Relaxed point defects in MgY2Se4 (Fd-3m)

Each is one defect in a periodic cell, named by the atoms that it adds and removes. Nearby atoms may have rearranged, and its site needn't be the most stable one. Unless it was free, the lattice is the bulk crystal's, which may come from another functional.

One Y vacancy (Mg8Se32Y15, charge -2, atomic moments summing to 0.6 μB), relaxed in r2SCAN:
55
Lattice="0 0 11.6358 0 -11.6358 0 11.6358 0 0" pbc="T T T"
Se 8.686 -11.595 0.036
Se 0.039 -2.951 0.037
Se 5.879 -8.788 0.082
Se 2.845 -5.758 0.085
Mg 7.246 -4.392 1.394
Mg 1.493 -10.143 1.49
Se 5.878 -11.549 2.843
Se 8.735 -8.782 2.848
Se 0.09 -5.758 2.845
Se 5.804 -5.846 2.871
Y 0.002 -2.913 2.911
Se 2.858 -2.895 2.853
Se 8.781 -2.855 2.894
Y 8.726 0.001 2.911
Se 11.599 -0.04 2.949
Se 2.991 -8.64 2.991
Y 5.871 -8.632 2.999
Y 3.02 -5.757 3.004
Mg 10.238 -7.248 4.383
Mg 4.392 -1.396 4.391
Se 5.805 -8.76 5.785
Se 2.896 -5.832 5.8
Se 8.741 -5.803 5.829
Y 8.617 -3.004 5.756
Se 5.835 -2.873 5.844
Se 11.546 -2.849 5.755
Se 8.793 -0.087 5.755
Y 0.002 0.001 5.814
Se 2.846 -11.546 5.874
Se 0.091 -8.786 5.874
Y 3.02 -8.627 5.873
Mg 7.246 -10.238 7.238
Mg 1.401 -4.386 7.245
Y 8.617 -5.876 8.628
Y 5.766 -3.002 8.629
Se 8.646 -2.994 8.639
Se 0.039 -11.594 8.681
Y 2.912 -11.634 8.719
Se 2.857 -8.779 8.735
Y 0 -8.72 8.719
Se 8.78 -8.738 8.776
Se 11.547 -5.875 8.782
Se 5.835 -5.787 8.758
Se 2.902 -2.851 8.781
Se 5.761 -0.084 8.786
Mg 10.145 -1.491 10.14
Mg 4.393 -7.24 10.235
Se 8.792 -5.876 11.545
Se 5.76 -2.845 11.547
Y 8.728 -8.721 11.631
Se 11.6 -8.683 11.593
Y 0.001 -5.817 11.632
Y 2.912 -2.913 11.634
Se 2.952 -0.038 11.593
Y 5.819 0.001 11.632

One interstitial Se atom (Mg8Se33Y16, charge -2), loosely relaxed in r2SCAN:
57
Lattice="0 0 11.6358 0 -11.6358 0 11.6358 0 0" pbc="T T T"
Se 8.667 -11.541 0.043
Y 8.678 -8.722 0.023
Se 11.483 -8.68 0.014
Y 11.324 -5.697 0.117
Se 0.101 -2.891 0.067
Se 5.855 -8.715 0.151
Se 4.957 -5.216 0.599
Mg 1.46 -10.168 1.422
Mg 7.15 -4.337 1.477
Y 3.137 -5.855 2.628
Se 2.9 -2.965 2.85
Se 5.882 -11.611 2.882
Se 8.731 -8.822 2.906
Se 0.102 -5.749 2.923
Y 0.08 -2.899 2.916
Se 8.814 -2.892 2.924
Y 8.741 -0.034 2.875
Se 2.994 -8.712 2.966
Se 11.603 -0.032 2.982
Y 5.869 -8.76 3.055
Se 6.062 -6.03 3.326
Mg 10.186 -7.223 4.378
Mg 4.341 -1.443 4.373
Se 2.905 -5.848 5.674
Y 11.61 -11.61 5.84
Y 2.858 -8.686 5.849
Se 5.882 -2.933 5.84
Y 8.741 -2.94 5.782
Se 11.603 -2.833 5.783
Se 8.757 -0.059 5.756
Se 2.826 -11.571 5.879
Se 0.008 -8.753 5.918
Se 5.707 -8.707 5.899
Se 8.667 -5.772 5.909
Y 5.723 -5.825 5.969
Mg 7.3 -10.162 7.289
Mg 1.461 -4.393 7.283
Se 8.731 -2.909 8.629
Se 5.706 -11.552 8.744
Se 0.007 -11.533 8.697
Se 2.859 -8.734 8.716
Y 8.678 -5.792 8.728
Se 5.854 -5.665 8.735
Se 2.995 -2.849 8.738
Y 5.87 -2.761 8.691
Y 2.858 -11.601 8.764
Se 8.774 -8.659 8.792
Y 0.018 -8.64 8.811
Se 11.483 -5.801 8.769
Mg 10.186 -1.437 10.228
Mg 4.395 -7.019 10.432
Se 2.25 -6.017 11.43
Se 6.062 -2.487 11.421
Y 5.723 -11.481 11.626
Se 8.581 -5.887 11.562
Y 3.137 -3.186 11.595
Se 2.905 -0.14 11.603

One interstitial Se atom (Mg8Se33Y16, charge -1, atomic moments summing to 0.7 μB), relaxed in r2SCAN:
57
Lattice="0 0 11.6358 0 -11.6358 0 11.6358 0 0" pbc="T T T"
Y 5.744 -11.503 0.02
Y 8.69 -8.728 0.019
Se 11.506 -8.655 0.003
Se 8.671 -11.547 0.055
Se 5.862 -8.72 0.134
Y 11.337 -5.707 0.108
Se 0.098 -2.901 0.074
Se 4.728 -5.288 0.525
Mg 1.456 -10.166 1.431
Mg 7.173 -4.325 1.491
Y 3.062 -5.845 2.713
Se 5.882 -11.571 2.899
Se 8.727 -8.791 2.895
Se 3.005 -8.694 2.948
Se 0.098 -5.74 2.914
Se 2.895 -2.962 2.852
Y 0.064 -2.882 2.933
Se 8.814 -2.869 2.946
Y 8.743 -0.013 2.896
Y 5.879 -8.72 3.024
Se 11.605 -0.021 2.986
Se 6.021 -5.921 3.254
Mg 10.192 -7.223 4.386
Mg 4.356 -1.438 4.377
Se 2.918 -5.848 5.697
Y 11.621 -11.606 5.845
Y 2.877 -8.695 5.82
Y 8.743 -2.92 5.802
Se 11.605 -2.829 5.794
Se 8.767 -0.046 5.77
Se 2.842 -11.571 5.88
Se 0.027 -8.747 5.911
Se 5.733 -8.669 5.867
Y 5.744 -5.794 5.948
Se 8.671 -5.76 5.903
Se 5.882 -2.916 5.879
Mg 7.294 -10.163 7.288
Mg 1.456 -4.384 7.285
Se 0.027 -11.54 8.703
Se 2.869 -8.764 8.686
Y 8.69 -5.795 8.722
Se 5.862 -5.681 8.73
Se 8.727 -2.919 8.66
Y 5.879 -2.791 8.73
Y 2.877 -11.631 8.756
Se 5.733 -11.583 8.782
Y 0.011 -8.659 8.792
Se 8.774 -8.657 8.793
Se 11.506 -5.812 8.796
Se 3.005 -2.867 8.756
Mg 4.387 -7.217 10.233
Mg 10.192 -1.429 10.227
Se 2.324 -6.066 11.387
Se 6.021 -2.561 11.529
Se 8.586 -5.869 11.582
Y 3.061 -3.102 11.606
Se 2.918 -0.118 11.602

One interstitial Y atom (Mg8Se32Y17, charge +2, atomic moments summing to 0.6 μB), relaxed in r2SCAN:
57
Lattice="0 0 11.6358 0 -11.6358 0 11.6358 0 0" pbc="T T T"
Y 5.806 -11.621 0.018
Se 5.808 -8.696 0.019
Y 8.75 -8.749 0.016
Se 2.917 -5.801 0.017
Y 5.805 -5.801 0.016
Se 8.696 -5.804 0.013
Y 11.625 -5.802 0.015
Y 2.864 -2.856 0.016
Se 5.806 -2.908 0.014
Se 8.652 -11.574 0.089
Se 0.038 -2.96 0.089
Mg 1.435 -10.172 1.444
Mg 7.526 -4.082 1.745
Se 5.88 -11.568 2.861
Se 8.648 -8.677 2.854
Se 2.963 -8.64 2.892
Se 5.805 -5.804 2.91
Se 0.037 -5.728 2.858
Se 2.927 -2.963 2.855
Se 11.609 -11.634 2.976
Y 8.757 -11.511 2.972
Y 5.805 -8.741 2.955
Y 2.863 -5.802 2.961
Y 0.092 -2.848 2.969
Se 8.912 -2.691 3.125
Mg 10.177 -7.23 4.386
Mg 4.381 -1.433 4.385
Y 2.855 -8.756 5.726
Se 2.847 -11.605 5.849
Se 8.766 -11.633 5.821
Y 11.625 -11.621 5.833
Se 0.002 -8.762 5.848
Se 5.732 -8.645 5.783
Se 2.96 -5.873 5.787
Y 5.805 -5.801 5.835
Se 11.609 -2.843 5.819
Se 8.651 -5.729 5.879
Se 5.879 -2.957 5.886
Y 8.756 -2.845 5.942
Mg 7.23 -10.172 7.282
Mg 1.435 -4.372 7.282
Se 2.697 -8.91 8.543
Se 0.003 -11.605 8.691
Y 11.517 -8.756 8.698
Y 8.749 -5.801 8.705
Y 5.806 -2.863 8.714
Y 2.855 -0.091 8.698
Se 8.682 -8.64 8.813
Se 11.574 -5.875 8.808
Se 5.807 -5.8 8.758
Se 8.648 -2.963 8.776
Se 2.964 -2.925 8.813
Se 5.733 -0.035 8.809
Mg 4.1 -7.535 9.922
Mg 10.177 -1.432 10.223
Se 11.575 -8.645 11.578
Se 2.961 -0.03 11.581

Se in place of one Y atom (Mg8Se33Y15, charge -3), loosely relaxed in r2SCAN:
56
Lattice="0 0 11.6358 0 -11.6358 0 11.6358 0 0" pbc="T T T"
Se 8.683 -11.552 0.032
Y 8.718 -8.671 0.049
Y 11.62 -5.781 0.003
Se 0.031 -2.908 0.038
Se 5.881 -8.785 0.081
Se 2.797 -5.727 0.064
Mg 7.256 -4.306 1.335
Mg 1.474 -10.137 1.473
Se 5.703 -5.77 2.593
Se 5.864 -11.59 2.795
Se 0.047 -5.718 2.808
Se 2.837 -2.863 2.837
Y 8.702 -11.61 2.911
Se 8.719 -8.749 2.904
Y 11.632 -2.886 2.919
Se 8.773 -2.823 2.884
Se 11.57 -0.011 2.931
Se 2.941 -8.656 2.97
Y 5.829 -8.628 3.026
Y 2.989 -5.753 3.012
Mg 10.291 -7.191 4.428
Mg 4.383 -1.408 4.404
Se 5.668 -7.245 5.36
Se 2.547 -5.759 5.731
Se 11.516 -2.769 5.745
Y 0.009 -11.585 5.801
Y 8.604 -2.996 5.755
Se 5.831 -2.895 5.823
Se 8.82 -0.085 5.751
Se 2.808 -11.544 5.858
Se 5.693 -9.57 5.865
Se 0.112 -8.761 5.89
Y 3.075 -8.502 5.855
Se 8.858 -5.737 5.884
Mg 1.286 -4.303 7.268
Mg 7.482 -10.4 7.49
Y 8.628 -5.812 8.637
Y 5.733 -3.034 8.592
Se 8.635 -2.932 8.649
Y 2.918 -11.603 8.688
Se 0.037 -11.548 8.683
Y 0.046 -8.668 8.723
Se 2.896 -8.737 8.737
Se 8.814 -8.686 8.816
Se 5.861 -5.785 8.791
Se 11.536 -5.841 8.819
Se 2.868 -2.823 8.77
Se 5.755 -0.126 8.808
Mg 10.154 -1.453 10.15
Mg 4.416 -7.185 10.288
Se 8.793 -5.843 11.549
Se 5.741 -2.805 11.504
Y 5.803 -11.617 11.628
Se 11.59 -8.654 11.599
Y 2.912 -2.893 11.629
Se 2.934 -0.012 11.567

Se in place of one Y atom (Mg8Se33Y15, charge -5), loosely relaxed in r2SCAN:
56
Lattice="0 0 11.6358 0 -11.6358 0 11.6358 0 0" pbc="T T T"
Se 8.659 -11.627 0.002
Se 5.856 -8.894 0.01
Se 2.745 -5.77 0.021
Se 0.008 -2.973 0.002
Y 8.674 -8.739 0.069
Y 2.897 -2.955 0.071
Mg 7.414 -4.224 1.291
Mg 1.443 -10.188 1.44
Se 5.734 -5.905 1.931
Se 5.858 -11.621 2.732
Se 0.025 -5.766 2.745
Se 8.661 -8.795 2.833
Se 2.844 -2.965 2.835
Y 8.677 -11.559 2.89
Se 2.891 -8.733 2.897
Y 0.077 -2.95 2.887
Se 8.807 -2.828 2.897
Se 11.554 -0.075 2.902
Y 5.815 -8.573 3.058
Y 3.076 -5.809 3.076
Se 4.98 -6.664 4.965
Mg 11.139 -6.427 5.202
Mg 5.178 -0.51 5.175
Se 5.732 -9.707 5.722
Se 1.944 -5.895 5.736
Se 11.49 -2.831 5.747
Se 8.804 -0.147 5.749
Y 3.077 -8.556 5.822
Se 8.769 -5.807 5.819
Y 8.602 -3.034 5.755
Se 5.83 -2.862 5.82
Y 11.627 0 5.766
Se 2.741 -11.61 5.861
Se 0.026 -8.884 5.864
Mg 7.411 -10.347 7.406
Mg 1.286 -4.218 7.415
Y 8.601 -5.878 8.592
Y 5.765 -3.036 8.592
Se 0.007 -11.629 8.656
Y 2.894 -11.564 8.678
Se 2.838 -8.8 8.665
Y 0.071 -8.744 8.681
Se 8.66 -2.981 8.65
Se 8.802 -8.734 8.801
Se 11.488 -5.885 8.799
Se 5.828 -5.808 8.764
Se 2.905 -2.832 8.802
Se 5.752 -0.148 8.795
Mg 10.147 -1.489 10.144
Mg 5.196 -6.434 11.125
Se 8.803 -5.879 11.481
Se 5.755 -2.836 11.481
Se 11.551 -8.727 11.555
Y 11.631 -5.862 11.629
Se 2.904 -0.078 11.554
Y 5.771 -0.006 11.619

Se in place of one Y atom (Mg8Se33Y15, charge -2, atomic moments summing to 0.6 μB), relaxed in r2SCAN:
56
Lattice="0 0 11.6358 0 -11.6358 0 11.6358 0 0" pbc="T T T"
Y 5.814 -11.619 0.003
Se 8.686 -11.552 0.045
Se 0.043 -2.918 0.041
Se 5.871 -8.78 0.088
Y 8.721 -8.673 0.051
Se 2.825 -5.736 0.06
Mg 7.304 -4.282 1.336
Mg 1.454 -10.164 1.452
Se 5.731 -5.784 2.632
Se 5.856 -11.557 2.828
Se 0.056 -5.73 2.827
Se 2.848 -2.889 2.846
Y 8.701 -11.601 2.921
Se 2.927 -8.66 2.937
Se 8.676 -8.738 2.909
Y 0 -2.886 2.914
Se 8.779 -2.818 2.898
Se 11.57 -0.017 2.945
Y 5.791 -8.621 2.989
Y 2.96 -5.766 2.962
Mg 10.247 -7.206 4.412
Mg 4.401 -1.43 4.404
Se 5.478 -7.032 5.368
Se 2.607 -5.801 5.739
Se 11.528 -2.809 5.749
Y 0.006 -11.615 5.812
Y 2.982 -8.597 5.801
Y 8.604 -3.015 5.762
Se 5.827 -2.938 5.824
Se 8.807 -0.092 5.759
Se 2.829 -11.55 5.852
Se 5.777 -9.338 5.864
Se 0.083 -8.777 5.88
Se 8.793 -5.775 5.872
Mg 1.324 -4.282 7.308
Mg 7.504 -10.394 7.508
Y 8.637 -5.815 8.639
Y 5.762 -3.031 8.599
Se 8.651 -2.939 8.649
Se 0.047 -11.557 8.684
Y 2.924 -11.604 8.698
Y 0.045 -8.681 8.73
Se 2.899 -8.742 8.689
Se 8.823 -8.681 8.829
Se 5.868 -5.791 8.78
Se 11.553 -5.848 8.806
Se 2.898 -2.824 8.775
Se 5.76 -0.11 8.802
Mg 4.411 -7.209 10.246
Mg 10.159 -1.455 10.158
Se 5.751 -2.814 11.522
Se 11.591 -8.654 11.599
Se 8.803 -5.843 11.557
Y 11.631 -5.785 11.634
Y 2.918 -2.89 11.633
Se 2.946 -0.019 11.568

Se in place of one Y atom (Mg8Se33Y15, charge -4, atomic moments summing to 0.6 μB), loosely relaxed in r2SCAN:
56
Lattice="0 0 11.6358 0 -11.6358 0 11.6358 0 0" pbc="T T T"
Se 2.736 -5.783 0.023
Se 0.001 -2.969 0.001
Y 8.693 -8.745 0.061
Y 2.882 -2.953 0.074
Mg 7.409 -4.21 1.311
Mg 1.435 -10.19 1.437
Se 5.699 -5.878 2.057
Se 5.858 -11.626 2.744
Se 0.016 -5.777 2.743
Se 8.662 -8.801 2.828
Se 2.846 -2.985 2.844
Y 8.694 -11.568 2.878
Se 2.896 -8.733 2.899
Y 0.076 -2.948 2.883
Se 8.811 -2.829 2.905
Se 11.561 -0.076 2.914
Y 5.84 -8.651 2.969
Y 3.003 -5.819 3.019
Se 5.229 -6.797 4.957
Mg 11.177 -6.416 5.211
Mg 5.17 -0.487 5.184
Se 2.03 -5.901 5.718
Se 11.492 -2.841 5.745
Se 8.766 -0.129 5.745
Se 2.736 -11.603 5.848
Se 5.699 -9.571 5.751
Y 2.994 -8.606 5.82
Se 8.799 -5.804 5.825
Y 8.594 -3.036 5.76
Se 5.81 -2.857 5.807
Y 11.606 -0.009 5.78
Se 0.013 -8.882 5.856
Mg 7.418 -10.318 7.426
Mg 1.307 -4.22 7.405
Se 2.839 -8.789 8.65
Y 8.594 -5.865 8.594
Y 5.759 -3.044 8.584
Se 8.649 -2.979 8.646
Y 2.879 -11.559 8.68
Se 11.634 -11.626 8.658
Y 0.071 -8.745 8.684
Se 8.809 -8.719 8.802
Se 11.492 -5.883 8.779
Se 5.814 -5.815 8.783
Se 2.904 -2.827 8.804
Se 5.744 -0.141 8.77
Mg 10.138 -1.492 10.137
Mg 5.19 -6.416 11.163
Se 8.77 -5.88 11.498
Se 5.744 -2.853 11.483
Se 8.654 -11.627 11.634
Se 5.858 -8.877 11.632
Se 11.559 -8.715 11.555
Y 11.608 -5.847 11.614
Se 2.912 -0.074 11.557
Y 5.776 -0.011 11.612

Se in place of one Mg atom (Mg7Se33Y16, charge -2), loosely relaxed in r2SCAN:
56
Lattice="0 0 11.6358 0 -11.6358 0 11.6358 0 0" pbc="T T T"
Se 0.039 -2.961 0.019
Y 2.921 -2.88 0.037
Y 5.749 -0.044 0.034
Se 5.793 -8.794 0.118
Mg 7.239 -4.398 1.481
Se 1.576 -8.658 1.669
Se 8.795 -8.794 2.801
Y 2.729 -6.215 2.777
Se 11.549 -5.639 2.849
Se 5.698 -5.922 2.912
Se 2.891 -3.129 2.875
Se 8.776 -2.882 2.925
Y 0.058 -2.841 2.894
Se 5.954 -0.002 2.894
Y 8.831 -0.042 2.863
Y 6.004 -8.755 2.984
Se 11.587 -0.091 3
Se 3.307 -8.97 3.342
Mg 10.271 -7.304 4.307
Mg 4.307 -1.475 4.303
Se 2.923 -5.91 5.723
Se 0.119 -8.776 5.839
Se 5.852 -8.656 5.848
Y 5.778 -5.788 5.753
Se 8.659 -5.787 5.812
Se 5.87 -2.951 5.849
Y 8.743 -2.92 5.77
Se 11.594 -2.879 5.777
Se 8.795 -0.063 5.752
Y 0.045 -0.023 5.755
Se 2.908 -0.003 5.96
Y 2.992 -8.739 6.05
Mg 1.464 -4.394 7.24
Mg 7.28 -10.272 7.27
Se 0.013 -11.593 8.644
Se 5.835 -5.79 8.638
Se 8.666 -2.958 8.641
Se 8.714 -8.67 8.711
Y 11.573 -8.726 8.671
Se 11.552 -5.854 8.727
Y 8.704 -5.81 8.677
Y 5.798 -2.925 8.719
Se 2.808 -8.82 8.84
Se 2.952 -2.916 8.764
Y 2.876 -0.07 8.838
Se 5.765 -0.072 8.785
Mg 4.34 -7.273 10.237
Mg 10.185 -1.445 10.181
Se 11.366 -8.614 11.407
Se 8.703 -5.84 11.533
Se 8.642 -11.586 11.634
Y 8.623 -8.708 11.565
Y 11.594 -5.841 11.619
Se 2.834 -5.698 11.581
Se 5.798 -2.903 11.573
Se 2.987 -0.121 11.599

Se in place of one Mg atom (Mg7Se33Y16, charge -1, atomic moments summing to 0.7 μB), relaxed in r2SCAN:
56
Lattice="0 0 11.6358 0 -11.6358 0 11.6358 0 0" pbc="T T T"
Se 8.639 -11.595 0.007
Se 0.035 -2.972 0.026
Y 2.913 -2.866 0.027
Y 5.749 -0.037 0.032
Se 5.807 -8.783 0.108
Mg 7.261 -4.387 1.447
Se 1.304 -8.521 1.905
Se 8.805 -8.812 2.8
Y 2.849 -6.064 2.785
Se 11.599 -5.734 2.841
Se 5.932 -11.618 2.894
Se 5.75 -5.914 2.915
Se 2.893 -3.114 2.877
Y 0.044 -2.876 2.902
Se 8.786 -2.916 2.938
Y 8.821 -0.066 2.866
Y 6.027 -8.752 2.962
Se 11.588 -0.133 2.99
Se 3.248 -8.937 3.258
Mg 4.32 -1.469 4.322
Mg 10.217 -7.301 4.361
Se 2.935 -5.918 5.715
Se 8.791 -0.07 5.749
Se 0.118 -8.799 5.814
Se 5.831 -8.668 5.815
Y 5.785 -5.793 5.77
Se 8.656 -5.79 5.825
Se 5.863 -2.956 5.85
Y 8.731 -2.922 5.792
Se 11.589 -2.91 5.77
Y 0.038 -0.051 5.759
Se 2.899 -11.63 5.947
Y 2.984 -8.756 6.029
Mg 1.48 -4.392 7.239
Mg 7.274 -10.272 7.265
Se 0.011 -11.594 8.645
Y 11.582 -8.737 8.632
Se 5.842 -5.781 8.639
Se 8.728 -8.678 8.716
Se 11.56 -5.87 8.708
Y 8.702 -5.811 8.684
Se 8.669 -2.962 8.655
Y 5.805 -2.911 8.717
Se 2.813 -8.805 8.81
Se 2.952 -2.906 8.771
Y 2.869 -0.06 8.831
Se 5.753 -0.059 8.789
Mg 4.371 -7.265 10.201
Mg 10.181 -1.446 10.182
Se 11.42 -8.654 11.41
Se 8.736 -5.867 11.539
Y 8.636 -8.735 11.563
Y 11.615 -5.817 11.57
Se 2.855 -5.716 11.586
Se 5.784 -2.894 11.574
Se 2.975 -0.097 11.604

Y in place of one Se atom (Mg8Se31Y17, charge +1), loosely relaxed in r2SCAN:
56
Lattice="0 0 11.6358 0 -11.6358 0 11.6358 0 0" pbc="T T T"
Y 2.986 -2.947 0.043
Se 8.867 -11.545 0.084
Se 5.776 -8.754 0.098
Se 11.623 -8.734 0.073
Y 8.694 -8.642 0.057
Se 2.887 -5.865 0.071
Y 11.621 -5.751 0.056
Se 0.089 -2.78 0.079
Se 2.895 -0.018 0.065
Y 5.886 -0.02 0.058
Y 2.819 -8.816 0.352
Mg 0.173 -11.445 0.451
Mg 7.322 -4.308 1.516
Se 5.875 -11.534 2.891
Se 8.649 -8.716 2.891
Se 0.115 -5.761 2.892
Se 2.934 -2.981 2.872
Y 8.753 -11.586 3.001
Y 5.783 -8.677 3.009
Y 2.974 -5.847 2.988
Se 5.82 -5.826 2.955
Y 0.063 -2.888 2.99
Se 8.835 -2.805 2.965
Se 11.629 -0.012 3.025
Mg 10.221 -7.254 4.376
Mg 4.373 -1.413 4.382
Se 5.776 -8.635 5.837
Se 2.99 -5.845 5.825
Y 5.875 -5.763 5.771
Y 8.755 -2.887 5.797
Se 11.627 -2.8 5.833
Se 8.834 -0.009 5.843
Y 0.052 -11.586 5.885
Se 2.91 -11.51 5.911
Se 0.109 -8.724 5.928
Se 8.736 -5.748 5.874
Se 5.893 -2.901 5.864
Y 2.943 -8.66 5.994
Mg 7.299 -10.148 7.294
Mg 1.479 -4.331 7.294
Se 5.975 -5.658 8.613
Se 8.662 -2.971 8.636
Y 8.814 -5.807 8.729
Y 5.825 -2.823 8.718
Se 8.768 -8.656 8.842
Y 11.6 -8.682 8.777
Se 0.024 -5.828 8.85
Se 2.974 -2.852 8.823
Y 2.955 -0.021 8.769
Se 0.085 -11.554 8.881
Se 5.806 -11.611 8.853
Se 2.895 -8.74 8.938
Mg 4.607 -7.045 10.078
Mg 10.085 -1.551 10.071
Se 8.786 -5.804 11.617
Se 5.83 -2.847 11.605

Y in place of one Se atom (Mg8Se31Y17, charge +3, atomic moments summing to 0.9 μB), loosely relaxed in r2SCAN:
56
Lattice="0 0 11.6358 0 -11.6358 0 11.6358 0 0" pbc="T T T"
Y 5.893 -11.603 0.029
Se 8.883 -5.85 0.01
Y 3.03 -2.885 0.01
Se 8.884 -11.557 0.074
Mg 0.463 -11.49 0.142
Se 2.911 -5.772 0.125
Se 0.11 -2.778 0.07
Se 5.954 -8.734 0.152
Mg 7.314 -4.351 1.453
Y 0.276 -8.854 2.777
Se 5.954 -11.479 2.897
Se 9.016 -8.746 2.884
Se 0.15 -5.891 2.862
Se 2.903 -2.9 2.889
Y 8.781 -0.073 2.937
Se 0.089 -0.036 2.892
Y 6.167 -8.659 2.972
Se 5.847 -5.864 2.997
Y 3.046 -5.673 2.957
Y 0.053 -2.949 2.962
Se 8.855 -2.882 2.964
Mg 4.431 -1.378 4.385
Mg 10.178 -6.986 4.644
Se 0.151 -8.768 5.74
Se 8.883 -11.62 5.78
Se 5.847 -8.634 5.767
Se 2.957 -5.855 5.776
Se 11.614 -2.863 5.79
Y 8.721 -2.836 5.827
Se 2.911 -11.506 5.859
Y 5.793 -5.749 5.882
Se 5.874 -2.904 5.879
Y 0.082 -0.049 5.898
Y 3.046 -8.675 5.958
Se 8.618 -5.668 5.963
Mg 7.314 -10.179 7.279
Mg 1.515 -4.325 7.306
Se 8.652 -2.984 8.647
Y 3.03 -11.62 8.745
Y 0.053 -8.669 8.682
Se 2.903 -8.742 8.731
Se 8.854 -8.667 8.748
Se 5.874 -5.752 8.727
Y 5.821 -2.89 8.741
Y 8.721 -5.804 8.794
Se 11.614 -5.841 8.767
Se 2.98 -2.828 8.802
Se 5.86 -0.017 8.821
Se 0.11 -11.56 8.853
Mg 10.07 -1.56 10.07
Mg 4.431 -7.246 10.253
Se 0.088 -8.74 11.595
Y 8.781 -8.694 11.557
Y 0.082 -5.733 11.582
Se 5.86 -2.81 11.614
Se 3.037 -0.025 11.606

Y in place of one Se atom (Mg8Se31Y17, charge +5), loosely relaxed in r2SCAN:
56
Lattice="0 0 11.6358 0 -11.6358 0 11.6358 0 0" pbc="T T T"
Y 5.877 -11.603 0.031
Se 0.092 -2.792 0.048
Mg 0.46 -11.555 0.095
Se 8.863 -11.552 0.079
Se 5.94 -8.724 0.202
Se 2.918 -5.737 0.176
Mg 7.314 -4.368 1.408
Y 0.125 -8.923 2.704
Se 0.261 -5.98 2.837
Se 5.942 -11.429 2.909
Se 9.041 -8.734 2.896
Y 0.002 -2.967 2.93
Se 2.851 -2.722 2.866
Se 0.063 -0.053 2.879
Y 8.738 -0.125 2.931
Y 6.268 -8.636 2.995
Se 5.856 -5.867 2.999
Y 3.127 -5.402 2.958
Se 8.836 -2.914 2.961
Mg 4.454 -1.325 4.424
Mg 10.317 -6.891 4.744
Se 0.263 -8.793 5.65
Se 2.955 -5.918 5.713
Se 11.61 -2.91 5.747
Se 8.916 -11.631 5.763
Se 5.858 -8.63 5.764
Y 8.699 -2.851 5.83
Se 2.921 -11.455 5.897
Y 5.805 -5.736 5.893
Se 8.607 -5.68 5.949
Se 5.857 -2.906 5.873
Y 0.103 -0.115 5.911
Y 3.129 -8.673 6.229
Mg 7.313 -10.224 7.261
Mg 1.533 -4.352 7.278
Se 8.641 -2.997 8.633
Y 0.001 -8.702 8.666
Se 8.835 -8.67 8.713
Se 11.609 -5.885 8.718
Se 5.856 -5.758 8.724
Y 5.818 -2.888 8.742
Se 0.092 -11.583 8.835
Y 8.698 -5.801 8.778
Se 2.969 -2.848 8.783
Y 3.026 -0.024 8.78
Se 5.85 -0.013 8.829
Se 2.851 -8.764 8.91
Mg 10.009 -1.559 10.065
Mg 4.453 -7.206 10.306
Y 8.739 -8.699 11.503
Y 0.098 -5.72 11.513
Se 0.062 -8.751 11.577
Se 8.912 -5.867 11.634
Y 3.029 -2.854 11.606
Se 5.85 -2.804 11.617
Se 3.021 -0.003 11.629

Y in place of one Se atom (Mg8Se31Y17, charge +4, atomic moments summing to 0.4 μB), loosely relaxed in r2SCAN:
56
Lattice="0 0 11.6358 0 -11.6358 0 11.6358 0 0" pbc="T T T"
Y 5.883 -11.596 0.035
Se 8.892 -5.859 0.013
Se 8.875 -11.552 0.078
Mg 0.464 -11.496 0.135
Se 2.902 -5.769 0.142
Se 0.103 -2.78 0.068
Se 5.951 -8.726 0.174
Mg 7.315 -4.35 1.442
Y 0.393 -8.875 2.756
Se 5.951 -11.457 2.905
Se 9.049 -8.76 2.871
Se 0.159 -5.95 2.864
Se 2.885 -2.863 2.88
Y 8.768 -0.077 2.936
Se 0.079 -0.026 2.895
Y 6.237 -8.649 2.982
Se 5.85 -5.867 3.003
Y 3.071 -5.602 2.961
Y 0.044 -2.958 2.958
Se 8.857 -2.885 2.959
Mg 4.435 -1.368 4.391
Mg 10.091 -7.03 4.602
Se 0.159 -8.767 5.682
Se 8.892 -11.619 5.771
Se 5.85 -8.629 5.764
Se 2.954 -5.87 5.761
Se 11.611 -2.871 5.772
Y 8.708 -2.835 5.824
Se 2.902 -11.489 5.862
Y 5.795 -5.739 5.893
Se 5.872 -2.898 5.884
Y 0.079 -0.075 5.923
Y 3.071 -8.67 6.029
Se 8.618 -5.658 5.974
Mg 7.315 -10.189 7.281
Mg 1.518 -4.334 7.297
Se 8.654 -2.993 8.638
Y 3.032 -11.634 8.748
Y 0.043 -8.673 8.673
Se 8.856 -8.672 8.747
Se 5.873 -5.747 8.734
Y 5.827 -2.883 8.747
Se 2.885 -8.75 8.768
Se 11.612 -5.859 8.76
Y 8.709 -5.807 8.797
Se 2.976 -2.834 8.793
Se 5.855 -0.012 8.83
Se 0.103 -11.562 8.851
Mg 10.037 -1.558 10.073
Mg 4.434 -7.239 10.262
Se 0.078 -8.736 11.606
Y 8.767 -8.695 11.554
Y 0.079 -5.708 11.556
Y 3.032 -2.883 11.631
Se 5.854 -2.801 11.619
Se 3.026 -0.02 11.611
